Relaxed surfaces of HgBeZn4Te6 (C222)

Miller indices refer to the conventional cell with roughly a = 18.1 Å, b = 6.1 Å, c = 6.1 Å. A slab's termination, or an adsorbate's site, needn't be the most stable one. Unless it was free, the lattice is the bulk crystal's, which may come from another functional.

A (310) slab (3 Be, 3 Hg, 18 Te and 12 Zn atoms), relaxed in r2SCAN+rVV10 with the first 12 atoms held:
36
Lattice="6.0985 0 0 0 12.8647 0 0 0 25.1698" pbc="T T F"
Te 1.68 4.205 11.418
Zn 3.049 1.94 11.487
Be 3.049 6.248 11.507
Zn 3.049 10.556 11.527
Te 1.471 12.68 11.507
Te 1.68 8.291 11.597
Te 4.418 6.318 13.551
Zn 0 8.336 13.616
Hg 0 4.083 13.651
Te 4.628 10.516 13.651
Zn 0 12.695 13.687
Te 4.418 1.849 13.752
Te 1.679 8.57 6.887
Te 1.389 4.136 7.022
Te 1.519 12.577 7.091
Zn 2.627 6.305 7.727
Zn 2.619 1.97 7.775
Be 2.668 10.578 7.751
Hg 0.131 8.406 9.22
Zn 0.071 4.145 9.295
Te 4.464 10.626 9.309
Zn 0.042 12.666 9.261
Te 4.651 1.975 9.394
Te 4.493 6.19 9.514
Te 1.714 12.732 15.698
Be 3.072 1.923 15.844
Te 1.527 8.355 15.765
Te 1.692 3.97 15.878
Zn 3.101 6.219 15.87
Zn 3.131 10.483 15.856
Zn 5.677 4.043 17.335
Zn 5.666 8.334 17.412
Hg 5.68 12.617 17.427
Te 4.238 2.023 17.975
Te 4.483 6.179 18.096
Te 4.327 10.362 18.194

A (011) slab (5 Be, 5 Hg, 30 Te and 20 Zn atoms), relaxed in r2SCAN+rVV10:
60
Lattice="8.6209 0 0 0 18.1064 0 0 0 23.2913" pbc="T T F"
Te 8.61 1.655 6.876
Te 8.395 7.53 7.139
Te 4.299 13.481 7.126
Te 4.559 7.484 7.184
Te 0.017 13.609 7.184
Te 4.324 1.319 7.359
Zn 2.164 2.654 7.829
Hg 2.172 8.69 7.797
Zn 6.461 2.694 7.864
Be 6.471 8.717 7.895
Zn 6.419 14.742 7.877
Zn 2.208 14.773 7.869
Hg 0.013 0.284 9.315
Te 6.475 10.66 9.272
Zn 0.004 6.209 9.397
Zn 4.324 6.162 9.448
Zn 0.018 12.198 9.399
Zn 4.312 12.204 9.425
Be 4.312 0.069 9.46
Te 2.143 4.647 9.463
Te 2.319 16.734 9.526
Te 6.316 16.749 9.499
Te 6.497 4.642 9.559
Te 2.166 10.686 9.708
Te 4.3 1.577 11.458
Zn 2.164 3.149 11.646
Zn 6.475 3.057 11.646
Te 0.211 7.644 11.636
Be 2.164 9.179 11.646
Hg 6.475 9.167 11.646
Te 8.59 13.663 11.624
Zn 2.164 15.166 11.646
Zn 6.475 15.247 11.646
Te 4.117 7.644 11.655
Te 4.359 13.663 11.668
Te 0.029 1.577 11.833
Te 2.163 10.686 13.584
Te 6.452 4.642 13.733
Be 0.016 0.069 13.831
Te 2.186 4.647 13.829
Zn 0.005 6.162 13.844
Te 2.01 16.734 13.766
Te 6.633 16.749 13.792
Zn 4.324 6.209 13.894
Zn 0.016 12.204 13.867
Zn 4.311 12.198 13.893
Hg 4.316 0.284 13.976
Te 6.474 10.66 14.019
Zn 6.489 2.694 15.427
Be 6.478 8.717 15.396
Zn 6.53 14.742 15.414
Zn 2.121 14.773 15.422
Zn 2.164 2.654 15.462
Hg 2.156 8.69 15.494
Te 0.005 1.319 15.933
Te 8.39 7.484 16.108
Te 4.312 13.609 16.108
Te 4.554 7.53 16.153
Te 0.029 13.481 16.165
Te 4.34 1.655 16.415

A (510) slab (4 Be, 4 Hg, 24 Te and 16 Zn atoms), relaxed in r2SCAN+rVV10 with the first 21 atoms held:
48
Lattice="6.0985 0 0 0 17.7206 0 0 0 28.2686" pbc="T T F"
Te 4.628 1.003 11.8
Be 3.049 9.863 11.8
Zn 0 3.109 12.362
Te 1.68 11.824 12.38
Te 4.418 5.052 12.913
Zn 3.049 14.038 12.861
Hg 0 7.244 13.356
Te 1.471 16.105 13.356
Te 4.418 9.436 13.799
Zn 3.049 0.45 13.851
Te 1.68 2.665 14.332
Zn 0 11.379 14.35
Be 3.049 4.625 14.913
Te 4.628 13.485 14.913
Te 1.68 6.586 15.493
Zn 0 15.592 15.475
Zn 3.049 8.8 15.974
Te 4.418 17.534 16.026
Hg 0 2.006 16.469
Te 1.471 10.866 16.469
Te 4.418 4.198 16.912
Te 4.106 2.295 7.453
Hg 5.98 0.564 8.106
Te 4.426 6.327 8.538
Zn 5.536 4.057 8.707
Te 1.76 16.835 9.22
Te 4.198 10.281 9.682
Zn 2.967 1.422 9.76
Zn 5.651 8.189 9.813
Te 1.463 3.603 10.236
Te 4.321 14.73 10.632
Zn 3.068 5.694 10.698
Hg 5.645 12.36 10.731
Te 1.673 7.887 11.226
Zn 6.097 16.536 11.241
Zn 2.999 13.088 16.959
Zn 0.053 6.104 17.547
Be 2.583 17.203 17.516
Te 1.459 15.12 17.63
Te 4.631 8.249 17.999
Zn 2.529 3.553 18.555
Zn 6.015 10.458 18.56
Te 1.527 1.216 18.764
Te 4.551 12.576 19.137
Zn 2.572 7.688 19.473
Te 1.309 5.482 19.775
Be 3.002 11.112 19.833
Te 1.44 9.719 20.679
